Relaxed structures: Pbcn W2C(010) on Pbcn Mo2C(010)

1 cell of W2C(010) on 1 of Mo2C(010), with [100] along [100]; the film is strained by +0.3% and +0.2% in the plane and −0.2% along its normal. The learned potential PET-MAD placed the film on the substrate, for up to three pairs of terminations. DFT then relaxed up to 6 Å on each side of the interface, with the rest of the substrate held and the rest of the film rigid, and the same atoms of each slab alone.

The interface (16 C, 16 Mo and 16 W atoms), relaxed in r2SCAN+rVV10:
48
Lattice="4.7209 0 0 0 5.2073 0 0 0 35.84" pbc="T T F"
C 2.359 1.304 6.536
Mo 3.339 3.021 6.758
Mo 1.391 4.79 6.759
Mo 3.511 0.409 8.13
Mo 1.208 2.192 8.131
C 0.002 3.905 8.066
C 4.72 1.301 9.612
Mo 3.523 3.012 9.584
Mo 1.195 4.797 9.586
Mo 3.566 0.409 11.129
Mo 1.155 2.193 11.13
C 2.361 3.904 11.122
C 2.361 1.301 12.6
Mo 3.566 3.014 12.604
Mo 1.155 4.796 12.604
Mo 3.515 0.414 14.146
Mo 1.206 2.189 14.146
C 0 3.905 14.148
C 0 1.302 15.613
Mo 3.51 3.02 15.617
Mo 1.211 4.792 15.617
Mo 3.587 0.417 17.166
Mo 1.134 2.188 17.166
C 2.361 3.906 17.157
C 2.36 1.302 18.622
W 3.559 3.023 18.637
W 1.161 4.788 18.637
W 3.506 0.42 20.179
W 1.215 2.184 20.179
C 0 3.906 20.176
C 0 1.302 21.653
W 3.509 3.028 21.66
W 1.212 4.785 21.661
W 3.573 0.416 23.196
W 1.148 2.188 23.196
C 2.36 3.906 23.214
C 2.361 1.302 24.672
W 3.576 3.03 24.697
W 1.144 4.783 24.696
W 3.513 0.428 26.204
W 1.208 2.175 26.205
C 0 3.904 26.215
C 4.72 1.303 27.731
W 3.526 3.022 27.721
W 1.196 4.796 27.717
W 3.343 0.405 29.061
W 1.373 2.206 29.061
C 2.36 3.907 29.344

The strained slab of Pbcn W2C(010) alone (8 C and 16 W atoms), relaxed in r2SCAN+rVV10:
24
Lattice="4.7209 0 0 0 5.2073 0 0 0 24" pbc="T T F"
C 2.36 1.308 6.563
W 3.3 3.042 6.826
W 1.421 4.781 6.826
C 0 3.912 8.147
W 3.486 0.397 8.256
W 1.235 2.219 8.258
C 4.72 1.308 9.713
W 3.515 3.025 9.71
W 1.205 4.798 9.71
W 3.565 0.427 11.245
W 1.155 2.187 11.245
C 2.36 3.911 11.266
C 2.361 1.307 12.731
W 3.575 3.035 12.756
W 1.144 4.788 12.755
W 3.513 0.433 14.263
W 1.208 2.18 14.264
C 4.72 3.909 14.274
C 4.719 1.308 15.79
W 3.526 3.026 15.78
W 1.195 4.801 15.776
W 3.342 0.409 17.12
W 1.373 2.211 17.12
C 2.359 3.911 17.403

The interface (16 C, 16 Mo and 16 W atoms), relaxed in r2SCAN+rVV10:
48
Lattice="4.7209 0 0 0 5.2073 0 0 0 35.84" pbc="T T F"
C 2.359 3.9 6.53
Mo 3.609 0.239 6.863
Mo 1.107 2.352 6.865
C 2.36 1.297 8.061
Mo 3.623 3.008 8.077
Mo 1.098 4.793 8.077
Mo 3.509 0.425 9.653
Mo 1.21 2.175 9.652
C 0 3.903 9.662
C 0 1.301 11.121
Mo 3.513 3.016 11.119
Mo 1.206 4.793 11.122
Mo 3.567 0.409 12.667
Mo 1.153 2.194 12.667
C 2.36 3.905 12.661
C 2.36 1.302 14.136
Mo 3.57 3.012 14.129
Mo 1.15 4.799 14.129
Mo 3.519 0.419 15.678
Mo 1.2 2.187 15.678
C 4.72 3.906 15.672
C 0 1.303 17.152
Mo 3.516 3.027 17.152
Mo 1.203 4.786 17.152
W 3.579 0.42 18.7
W 1.14 2.187 18.699
C 2.36 3.907 18.697
C 2.36 1.304 20.164
W 3.578 3.029 20.172
W 1.142 4.787 20.173
W 3.503 0.422 21.715
W 1.217 2.186 21.715
C 4.72 3.908 21.725
C 4.72 1.304 23.186
W 3.506 3.029 23.2
W 1.213 4.786 23.2
W 3.582 0.432 24.743
W 1.139 2.176 24.741
C 2.36 3.909 24.748
C 2.36 1.304 26.217
W 3.582 3.049 26.21
W 1.135 4.766 26.209
W 3.445 0.405 27.806
W 1.272 2.2 27.803
C 4.719 3.906 27.794
W 3.46 2.872 29.017
W 1.25 4.943 29.019
C 0 1.307 29.355

The strained slab of Pbcn W2C(010) alone (8 C and 16 W atoms), relaxed in r2SCAN+rVV10:
24
Lattice="4.7209 0 0 0 5.2073 0 0 0 24" pbc="T T F"
C 2.36 3.917 6.619
W 3.623 0.281 6.951
W 1.098 2.344 6.951
C 2.36 1.313 8.147
W 3.626 3.029 8.149
W 1.094 4.804 8.149
C 0 3.917 9.723
W 3.472 0.466 9.761
W 1.248 2.16 9.761
C 0 1.313 11.216
W 3.51 3.06 11.233
W 1.21 4.773 11.233
W 3.583 0.441 12.772
W 1.14 2.185 12.77
C 2.36 3.917 12.776
C 2.361 1.312 14.245
W 3.583 3.058 14.239
W 1.136 4.775 14.238
W 3.445 0.414 15.835
W 1.272 2.208 15.831
C 4.719 3.915 15.823
W 3.461 2.88 17.046
W 1.25 4.952 17.048
C 0.001 1.316 17.383

The interface (16 C, 16 Mo and 16 W atoms), relaxed in r2SCAN+rVV10:
48
Lattice="4.7209 0 0 0 5.2073 0 0 0 35.84" pbc="T T F"
C 2.359 1.304 6.544
Mo 3.339 3.021 6.766
Mo 1.391 4.79 6.767
Mo 3.511 0.409 8.138
Mo 1.208 2.192 8.139
C 0.002 3.905 8.074
C 4.72 1.301 9.62
Mo 3.523 3.012 9.592
Mo 1.195 4.797 9.595
Mo 3.566 0.409 11.138
Mo 1.155 2.193 11.139
C 2.361 3.904 11.131
C 2.361 1.301 12.605
Mo 3.562 3.021 12.615
Mo 1.158 4.789 12.614
C 0 3.905 14.142
Mo 3.513 0.417 14.155
Mo 1.208 2.187 14.155
C 4.72 1.303 15.627
Mo 3.53 3.035 15.643
Mo 1.189 4.777 15.644
Mo 3.562 0.42 17.154
Mo 1.157 2.185 17.154
C 2.36 3.906 17.15
C 4.72 1.303 18.687
W 3.52 3.041 18.666
W 1.199 4.772 18.666
W 3.497 0.422 20.153
W 1.222 2.184 20.153
C 4.72 3.907 20.162
C 2.36 1.303 21.709
W 3.576 3.03 21.703
W 1.143 4.784 21.703
W 3.574 0.425 23.182
W 1.145 2.181 23.183
C 2.359 3.907 23.172
C 4.72 1.303 24.731
W 3.499 3.035 24.724
W 1.222 4.779 24.727
W 3.495 0.445 26.193
W 1.221 2.162 26.194
C 4.72 3.908 26.2
C 2.358 1.306 27.777
W 3.632 3.012 27.786
W 1.083 4.806 27.789
W 3.61 0.269 29.003
W 1.099 2.34 29.001
C 2.36 3.904 29.338
